Relaxed structures: Pm-3m RuAl(110) on P63/mmc SrAgP(10-10)

6 cells of RuAl(110) on 2 of SrAgP(10-10), with [1-10] along [0001]; the film is strained by −1.7% and −2.1% in the plane and +1.4% along its normal. The learned potential PET-MAD placed the film on the substrate, for up to three pairs of terminations. DFT then relaxed up to 6 Å on each side of the interface, with the rest of the substrate held and the rest of the film rigid, and the same atoms of each slab alone.

The interface (24 Ag, 36 Al, 24 P, 36 Ru and 24 Sr atoms), relaxed in r2SCAN+rVV10:
144
Lattice="0 8.2512 0 -8.7879 0 0 0 0 50.4" pbc="T T F"
Ag -6.59 6.186 7.575
Ag -2.196 6.186 7.575
P -8.787 6.184 8.557
P -4.393 6.184 8.557
Sr -6.587 0.007 9.887
Sr -2.193 0.007 9.887
Sr -6.59 4.12 9.885
Sr -2.197 4.12 9.885
P -4.394 2.064 10.986
P 0 2.064 10.986
Ag -4.396 6.186 11.088
Ag -0.002 6.186 11.088
Ag -6.589 2.063 12.35
Ag -2.195 2.063 12.35
P -6.593 6.192 12.35
P -2.199 6.192 12.35
Sr -4.394 0 13.614
Sr 0 0 13.614
Sr -4.394 4.126 13.614
Sr 0 4.126 13.614
P -6.591 2.063 14.883
P -2.197 2.063 14.883
Ag -6.591 6.188 14.883
Ag -2.197 6.188 14.883
Ag -4.394 2.063 16.151
Ag 0 2.063 16.151
P -4.394 6.188 16.151
P 0 6.188 16.151
Sr -6.591 0 17.419
Sr -2.197 0 17.419
Sr -6.591 4.126 17.419
Sr -2.197 4.126 17.419
P -4.394 2.063 18.688
P 0 2.063 18.688
Ag -4.394 6.188 18.688
Ag 0 6.188 18.688
Ag -6.591 2.063 19.956
Ag -2.197 2.063 19.956
P -6.591 6.188 19.956
P -2.197 6.188 19.956
Sr -4.394 0 21.225
Sr 0 0 21.225
Sr -4.394 4.126 21.225
Sr 0 4.126 21.225
P -6.591 2.063 22.493
P -2.197 2.063 22.493
Ag -6.591 6.188 22.493
Ag -2.197 6.188 22.493
Ag -4.394 2.063 23.762
Ag 0 2.063 23.762
P -4.394 6.188 23.762
P 0 6.188 23.762
Sr -6.591 0 25.03
Sr -2.197 0 25.03
Sr -6.591 4.126 25.03
Sr -2.197 4.126 25.03
Ag -4.377 6.17 26.248
P -8.742 2.061 26.331
P -4.433 2.064 26.322
Ag -0.013 6.221 26.261
Ag -2.187 2.041 27.452
P -6.587 6.19 27.523
P -2.197 6.192 27.553
Ag -6.593 2.041 27.686
Sr -0.02 4.306 28.773
Sr -4.409 8.013 28.816
Sr -4.367 4.271 28.852
Sr -0.035 8.108 28.909
Ag -2.999 1.956 30.031
Ag -6.518 6.117 30.016
P -6.292 1.966 30.195
P -0.674 2.188 30.545
Ru -7.763 1.893 32.019
Ru -4.866 1.924 31.989
Al -6.341 4.054 32.177
Ru -7.901 6.049 32.235
Ru -4.739 6.041 32.157
Ru -1.988 6.063 32.193
Al -6.334 8.033 32.202
Al -3.388 3.949 32.279
Al -0.486 4.033 32.266
Al -3.398 8.145 32.278
Al -0.472 8.072 32.331
Ru -1.877 1.895 32.423
Al -6.314 1.91 34.28
Ru -7.788 3.951 34.318
Ru -4.883 3.973 34.317
Al -6.339 6.032 34.325
Ru -4.88 8.1 34.327
Al -3.469 1.909 34.419
Al -0.422 1.903 34.44
Ru -1.941 3.957 34.383
Al -3.401 6.033 34.383
Al -0.481 6.03 34.402
Ru -7.78 8.109 34.352
Ru -1.946 8.101 34.409
Ru -7.766 1.909 36.488
Ru -4.896 1.909 36.483
Ru -1.944 1.91 36.505
Al -6.336 3.985 36.469
Al -3.422 3.968 36.482
Al -0.458 3.97 36.484
Ru -7.795 6.033 36.486
Ru -4.873 6.031 36.474
Ru -1.946 6.03 36.506
Al -6.33 8.082 36.483
Al -3.424 8.098 36.492
Al -0.461 8.098 36.498
Al -6.335 1.908 38.61
Al -3.406 1.908 38.61
Al -0.476 1.908 38.61
Ru -7.799 3.971 38.625
Ru -4.87 3.971 38.625
Ru -1.941 3.971 38.625
Al -6.335 6.034 38.61
Al -3.406 6.034 38.61
Al -0.476 6.034 38.61
Ru -7.799 8.097 38.625
Ru -4.87 8.097 38.625
Ru -1.941 8.097 38.625
Ru -7.8 1.905 40.724
Ru -4.87 1.905 40.724
Ru -1.941 1.905 40.724
Ru -7.8 6.031 40.724
Ru -4.87 6.031 40.724
Ru -1.941 6.031 40.724
Al -6.334 3.969 40.753
Al -3.405 3.969 40.753
Al -0.476 3.969 40.753
Al -6.334 8.094 40.753
Al -3.405 8.094 40.753
Al -0.476 8.094 40.753
Al -6.333 1.906 42.827
Al -3.404 1.906 42.827
Al -0.474 1.906 42.827
Al -6.333 6.032 42.827
Al -3.404 6.032 42.827
Al -0.474 6.032 42.827
Ru -7.797 3.969 42.862
Ru -4.868 3.969 42.862
Ru -1.939 3.969 42.862
Ru -7.797 8.095 42.862
Ru -4.868 8.095 42.862
Ru -1.939 8.095 42.862

The strained slab of Pm-3m RuAl(110) alone (36 Al and 36 Ru atoms), relaxed in r2SCAN+rVV10:
72
Lattice="0 8.2512 0 -8.7879 0 0 0 0 24" pbc="T T F"
Ru -7.789 1.906 6.704
Ru -4.86 1.906 6.704
Ru -1.93 1.906 6.704
Al -6.324 3.969 6.675
Al -3.395 3.969 6.675
Al -0.466 3.969 6.675
Ru -7.789 6.032 6.704
Ru -4.86 6.032 6.704
Ru -1.93 6.032 6.704
Al -6.324 8.095 6.675
Al -3.395 8.095 6.675
Al -0.466 8.095 6.675
Al -6.324 1.906 8.822
Al -3.395 1.906 8.822
Al -0.466 1.906 8.822
Ru -7.789 3.968 8.81
Ru -4.86 3.969 8.81
Ru -1.931 3.968 8.81
Al -6.324 6.031 8.822
Al -3.395 6.031 8.822
Al -0.466 6.031 8.822
Ru -7.789 8.094 8.809
Ru -4.86 8.094 8.81
Ru -1.931 8.094 8.81
Ru -7.789 1.906 10.941
Ru -4.86 1.906 10.941
Ru -1.931 1.906 10.941
Al -6.324 3.969 10.929
Al -3.395 3.969 10.929
Al -0.466 3.969 10.929
Ru -7.789 6.032 10.941
Ru -4.86 6.032 10.941
Ru -1.931 6.032 10.941
Al -6.324 8.095 10.929
Al -3.395 8.095 10.929
Al -0.466 8.095 10.929
Al -6.325 1.907 13.055
Al -3.396 1.907 13.055
Al -0.466 1.907 13.055
Ru -7.789 3.97 13.07
Ru -4.86 3.97 13.07
Ru -1.931 3.97 13.07
Al -6.325 6.033 13.055
Al -3.396 6.033 13.055
Al -0.466 6.033 13.055
Ru -7.789 8.096 13.07
Ru -4.86 8.096 13.07
Ru -1.931 8.096 13.07
Ru -7.789 1.904 15.17
Ru -4.86 1.904 15.17
Ru -1.931 1.904 15.17
Al -6.324 3.968 15.198
Al -3.395 3.968 15.198
Al -0.466 3.968 15.198
Ru -7.789 6.03 15.17
Ru -4.86 6.03 15.17
Ru -1.931 6.03 15.17
Al -6.324 8.093 15.198
Al -3.395 8.093 15.198
Al -0.466 8.093 15.198
Al -6.323 1.905 17.272
Al -3.394 1.905 17.272
Al -0.464 1.905 17.272
Ru -7.787 3.968 17.307
Ru -4.858 3.968 17.307
Ru -1.929 3.968 17.307
Al -6.323 6.031 17.272
Al -3.394 6.031 17.272
Al -0.464 6.031 17.272
Ru -7.787 8.094 17.307
Ru -4.858 8.094 17.307
Ru -1.929 8.094 17.307
